Relaxed surfaces of TlRh2O4 (Pmmn)

Miller indices refer to the conventional cell with roughly a = 6.1 Å, b = 12.9 Å, c = 5.3 Å. A slab's termination, or an adsorbate's site, needn't be the most stable one. Unless it was free, the lattice is the bulk crystal's, which may come from another functional.

A (010) slab (16 O, 8 Rh and 4 Tl atoms), relaxed in RPBE with the first 15 atoms held:
28
Lattice="5.4151 0 0 0 6.2605 0 0 0 27.7194" pbc="T T F"
Tl 4.513 1.565 6.348
O 3.618 0.012 8.28
O 0.879 1.565 8.276
O 3.618 3.118 8.28
O 0.906 4.695 8.373
Rh 2.701 1.565 9.269
Rh 0.002 3.133 9.287
Rh 2.712 4.695 9.271
Rh 0.002 6.258 9.287
O 4.505 1.565 10.237
O 1.805 0.004 10.263
O 1.805 3.127 10.263
O 4.528 4.695 10.262
Tl 2.985 1.565 12.61
Tl 0.626 4.695 12.61
O 4.556 4.695 14.946
O 1.817 0.019 14.951
O 4.524 1.565 15.007
O 1.817 3.111 14.951
Rh 2.734 4.695 15.873
Rh 2.713 1.565 15.975
Rh 0.022 3.131 15.958
Rh 0.022 6.259 15.958
O 0.905 1.565 16.877
O 3.619 3.155 16.931
O 0.956 4.695 16.925
O 3.619 6.236 16.931
Tl 2.752 4.695 18.9

A (010) slab with O added as an adsorbate (33 O, 16 Rh and 8 Tl atoms), relaxed in RPBE with the first 30 atoms held:
57
Lattice="5.4151 6.2605 0 -5.4151 6.2605 0 0 0 27.7194" pbc="T T F"
Tl -0.902 1.565 6.348
Tl -0.902 7.826 6.348
O 0.879 1.565 8.276
O -1.797 3.118 8.28
O -1.797 6.273 8.28
O 3.618 6.273 8.28
O 0.879 7.826 8.276
O -1.797 9.378 8.28
O 0.906 4.695 8.373
O 0.906 10.956 8.373
Rh 0.002 3.133 9.287
Rh -2.703 4.695 9.271
Rh 2.712 4.695 9.271
Rh -5.414 6.258 9.287
Rh 0.002 6.258 9.287
Rh -2.715 7.826 9.269
Rh 2.701 7.826 9.269
Rh 0.002 9.393 9.287
O -0.91 1.565 10.237
O -0.91 7.826 10.237
O 1.805 3.127 10.263
O -0.887 4.695 10.262
O -3.61 6.264 10.263
O 1.805 6.264 10.263
O 1.805 9.387 10.263
O -0.887 10.956 10.262
Tl 0.626 4.695 12.61
Tl -2.43 7.826 12.61
Tl 2.985 7.826 12.61
Tl 0.626 10.956 12.61
O -0.925 10.956 14.913
O -0.928 1.569 14.969
O 1.787 3.119 14.974
O -0.897 4.695 14.965
O -3.614 6.272 14.959
O 1.787 6.272 14.974
O -0.928 7.822 14.969
O 1.801 9.379 14.959
Rh -0.031 3.106 15.948
Rh -2.715 4.695 15.919
Rh 2.721 4.695 15.902
Rh -0.031 6.285 15.948
Rh 5.401 6.252 15.938
Rh -0.014 9.399 15.938
Rh -2.727 7.827 15.982
Rh 2.688 7.825 15.982
O 0.868 1.545 16.852
O -1.822 3.142 16.948
O 0.899 4.695 16.949
O -1.822 6.249 16.948
O 3.608 6.233 16.933
O 0.868 7.846 16.852
O -1.807 9.418 16.933
O 0.902 10.956 16.854
O 0.902 4.695 18.41
Tl -1.555 4.695 19.127
Tl 3.36 4.695 19.128

A (010) slab with O added as an adsorbate (33 O, 16 Rh and 8 Tl atoms), relaxed in RPBE with the first 30 atoms held:
57
Lattice="5.4151 6.2605 0 -5.4151 6.2605 0 0 0 27.7194" pbc="T T F"
Tl -0.902 1.565 6.348
Tl -0.902 7.826 6.348
O 0.879 1.565 8.276
O -1.797 3.118 8.28
O -1.797 6.273 8.28
O 3.618 6.273 8.28
O 0.879 7.826 8.276
O -1.797 9.378 8.28
O 0.906 4.695 8.373
O 0.906 10.956 8.373
Rh 0.002 3.133 9.287
Rh -2.703 4.695 9.271
Rh 2.712 4.695 9.271
Rh -5.414 6.258 9.287
Rh 0.002 6.258 9.287
Rh -2.715 7.826 9.269
Rh 2.701 7.826 9.269
Rh 0.002 9.393 9.287
O -0.91 1.565 10.237
O -0.91 7.826 10.237
O 1.805 3.127 10.263
O -0.887 4.695 10.262
O -3.61 6.264 10.263
O 1.805 6.264 10.263
O 1.805 9.387 10.263
O -0.887 10.956 10.262
Tl 0.626 4.695 12.61
Tl -2.43 7.826 12.61
Tl 2.985 7.826 12.61
Tl 0.626 10.956 12.61
O 1.812 3.026 14.938
O -0.909 4.57 14.931
O 1.821 6.181 14.906
O -0.921 7.694 14.879
O 1.869 9.287 14.92
O -0.868 10.841 14.851
O -0.807 1.432 15.202
O -3.673 6.192 15.168
Rh -2.687 4.577 15.946
Rh 2.732 4.602 15.861
Rh 0.001 6.171 15.879
Rh 0.024 9.261 15.873
Rh 0.048 3.079 16.01
Rh 2.728 7.729 15.969
Rh -2.675 7.78 15.977
Rh -0.043 12.304 16.102
O -1.729 9.331 16.803
O -1.788 3.059 16.929
O 0.952 4.696 16.895
O -1.768 6.177 16.941
O 0.893 7.709 16.872
O 3.509 6.088 16.973
O 0.902 10.714 16.953
O 1.213 1.956 17.272
O 0.556 0.766 17.72
Tl 1.805 6.105 18.905
Tl -3.162 5.394 19.007

A (010) slab with O added as an adsorbate (33 O, 16 Rh and 8 Tl atoms), relaxed in RPBE with the first 30 atoms held:
57
Lattice="5.4151 6.2605 0 -5.4151 6.2605 0 0 0 27.7194" pbc="T T F"
Tl -2.68 4.695 6.317
Tl 2.735 4.695 6.317
O -1.812 3.147 8.286
O 0.931 4.695 8.289
O -1.812 6.244 8.286
O 3.603 6.244 8.286
O -1.812 9.407 8.286
O 0.931 10.956 8.289
O 0.89 1.565 8.353
O 0.89 7.826 8.353
Rh -2.717 7.826 9.249
Rh 2.699 7.826 9.249
Rh 0.002 3.131 9.264
Rh -2.699 4.695 9.335
Rh 2.716 4.695 9.335
Rh -5.413 6.26 9.264
Rh 0.002 6.26 9.264
Rh 0.002 9.391 9.264
O -0.91 1.565 10.237
O -0.91 7.826 10.237
O 1.805 3.127 10.263
O -0.887 4.695 10.262
O -3.61 6.264 10.263
O 1.805 6.264 10.263
O 1.805 9.387 10.263
O -0.887 10.956 10.262
Tl 0.626 4.695 12.61
Tl -2.43 7.826 12.61
Tl 2.985 7.826 12.61
Tl 0.626 10.956 12.61
O -0.867 1.551 14.948
O -0.867 7.816 14.948
O -0.855 10.944 14.947
O 1.849 3.129 14.967
O -0.866 4.683 14.976
O -3.55 6.243 14.97
O 1.85 6.237 14.968
O 1.864 9.384 14.97
Rh 0.027 3.096 15.912
Rh -5.366 6.247 15.946
Rh 0.027 6.271 15.913
Rh 0.049 9.38 15.946
Rh -2.664 4.683 15.961
Rh 2.783 4.683 15.956
Rh -2.663 7.824 15.967
Rh 2.752 7.803 15.967
O 0.927 1.553 16.932
O -1.756 3.091 16.933
O 0.92 4.683 16.946
O 3.676 6.243 16.873
O -1.756 6.276 16.933
O 0.927 7.813 16.932
O -1.739 9.384 16.873
O 0.945 10.944 16.856
O 0.797 4.683 18.401
Tl -0.248 2.444 19.118
Tl -0.254 6.92 19.117

A (010) slab (32 O, 16 Rh and 8 Tl atoms), relaxed in RPBE with the first 30 atoms held:
56
Lattice="5.4151 6.2605 0 -5.4151 6.2605 0 0 0 27.7194" pbc="T T F"
Tl -0.902 1.565 6.348
Tl -0.902 7.826 6.348
O 0.879 1.565 8.276
O -1.797 3.118 8.28
O -1.797 6.273 8.28
O 3.618 6.273 8.28
O 0.879 7.826 8.276
O -1.797 9.378 8.28
O 0.906 4.695 8.373
O 0.906 10.956 8.373
Rh 0.002 3.133 9.287
Rh -2.703 4.695 9.271
Rh 2.712 4.695 9.271
Rh -5.414 6.258 9.287
Rh 0.002 6.258 9.287
Rh -2.715 7.826 9.269
Rh 2.701 7.826 9.269
Rh 0.002 9.393 9.287
O -0.91 1.565 10.237
O -0.91 7.826 10.237
O 1.805 3.127 10.263
O -0.887 4.695 10.262
O -3.61 6.264 10.263
O 1.805 6.264 10.263
O 1.805 9.387 10.263
O -0.887 10.956 10.262
Tl 0.626 4.695 12.61
Tl -2.43 7.826 12.61
Tl 2.985 7.826 12.61
Tl 0.626 10.956 12.61
O -0.831 4.695 14.949
O -0.862 1.565 15.009
O 1.846 3.111 14.952
O -3.57 6.28 14.952
O 1.846 6.28 14.952
O -0.862 7.826 15.009
O 1.846 9.371 14.952
O -0.831 10.956 14.951
Rh -2.652 4.695 15.875
Rh 2.762 4.695 15.875
Rh 0.051 3.132 15.959
Rh -5.364 6.259 15.96
Rh 0.051 6.259 15.959
Rh -2.673 7.825 15.977
Rh 2.742 7.826 15.977
Rh 0.051 9.392 15.96
O 0.935 1.565 16.878
O -1.767 3.155 16.932
O 0.985 4.695 16.924
O -1.767 6.236 16.932
O 3.649 6.236 16.935
O 0.935 7.826 16.878
O -1.766 9.415 16.935
O 0.986 10.956 16.929
Tl -2.618 4.695 18.902
Tl 2.811 4.695 18.902

A (010) slab with Cl added as an adsorbate (1 Cl, 32 O, 16 Rh and 8 Tl atoms), relaxed in RPBE with the first 30 atoms held:
57
Lattice="5.4151 6.2605 0 -5.4151 6.2605 0 0 0 27.7194" pbc="T T F"
Tl -2.68 4.695 6.317
Tl 2.735 4.695 6.317
O -1.812 3.147 8.286
O 0.931 4.695 8.289
O -1.812 6.244 8.286
O 3.603 6.244 8.286
O -1.812 9.407 8.286
O 0.931 10.956 8.289
O 0.89 1.565 8.353
O 0.89 7.826 8.353
Rh -2.717 7.826 9.249
Rh 2.699 7.826 9.249
Rh 0.002 3.131 9.264
Rh -2.699 4.695 9.335
Rh 2.716 4.695 9.335
Rh -5.413 6.26 9.264
Rh 0.002 6.26 9.264
Rh 0.002 9.391 9.264
O -0.91 1.565 10.237
O -0.91 7.826 10.237
O 1.805 3.127 10.263
O -0.887 4.695 10.262
O -3.61 6.264 10.263
O 1.805 6.264 10.263
O 1.805 9.387 10.263
O -0.887 10.956 10.262
Tl 0.626 4.695 12.61
Tl -2.43 7.826 12.61
Tl 2.985 7.826 12.61
Tl 0.626 10.956 12.61
O -3.588 6.169 14.949
O 1.827 9.297 14.948
O -0.885 1.473 14.96
O 1.837 3.047 14.978
O -0.865 4.599 14.958
O 1.836 6.158 14.98
O -0.885 7.726 14.959
O -0.886 10.859 14.96
Rh -2.677 4.602 15.938
Rh 0.02 9.29 15.931
Rh 0.019 12.431 15.933
Rh 0.022 3.03 15.952
Rh 2.737 4.602 15.963
Rh 0.021 6.17 15.954
Rh -2.686 7.725 15.96
Rh 2.729 7.738 15.96
O 0.926 10.86 16.828
O 0.917 1.459 16.9
O -1.784 3.041 16.882
O 0.927 4.6 16.85
O -1.785 6.163 16.883
O 3.639 6.18 16.938
O 0.917 7.742 16.901
O -1.775 9.283 16.936
Tl 4.436 7.096 19.377
Tl -0.976 8.374 19.379
Cl -0.781 10.867 20.739

A (010) slab with Cl added as an adsorbate (1 Cl, 32 O, 16 Rh and 8 Tl atoms), relaxed in RPBE with the first 30 atoms held:
57
Lattice="5.4151 6.2605 0 -5.4151 6.2605 0 0 0 27.7194" pbc="T T F"
Tl -0.902 1.565 6.348
Tl -0.902 7.826 6.348
O 0.879 1.565 8.276
O -1.797 3.118 8.28
O -1.797 6.273 8.28
O 3.618 6.273 8.28
O 0.879 7.826 8.276
O -1.797 9.378 8.28
O 0.906 4.695 8.373
O 0.906 10.956 8.373
Rh 0.002 3.133 9.287
Rh -2.703 4.695 9.271
Rh 2.712 4.695 9.271
Rh -5.414 6.258 9.287
Rh 0.002 6.258 9.287
Rh -2.715 7.826 9.269
Rh 2.701 7.826 9.269
Rh 0.002 9.393 9.287
O -0.91 1.565 10.237
O -0.91 7.826 10.237
O 1.805 3.127 10.263
O -0.887 4.695 10.262
O -3.61 6.264 10.263
O 1.805 6.264 10.263
O 1.805 9.387 10.263
O -0.887 10.956 10.262
Tl 0.626 4.695 12.61
Tl -2.43 7.826 12.61
Tl 2.985 7.826 12.61
Tl 0.626 10.956 12.61
O 1.774 3.062 14.947
O 1.786 9.324 14.945
O -0.91 10.887 14.945
O -0.923 1.502 14.988
O -0.905 4.625 14.966
O -3.627 6.193 14.954
O 1.784 6.195 14.958
O -0.917 7.751 14.984
Rh -2.721 4.627 15.924
Rh 2.696 4.623 15.916
Rh -0.015 9.326 15.947
Rh -0.017 3.061 15.954
Rh -0.017 6.189 15.961
Rh -2.732 7.761 15.965
Rh 2.679 7.758 15.961
Rh -0.019 12.45 15.953
O 0.874 1.499 16.874
O -1.833 3.067 16.929
O 0.908 4.617 16.928
O -1.83 6.185 16.864
O 3.583 6.179 16.867
O 0.874 7.762 16.884
O -1.823 9.334 16.884
O 0.897 10.886 16.883
Tl -2.951 3.516 19.381
Tl 1.924 4.23 19.416
Cl -0.53 3.939 20.815
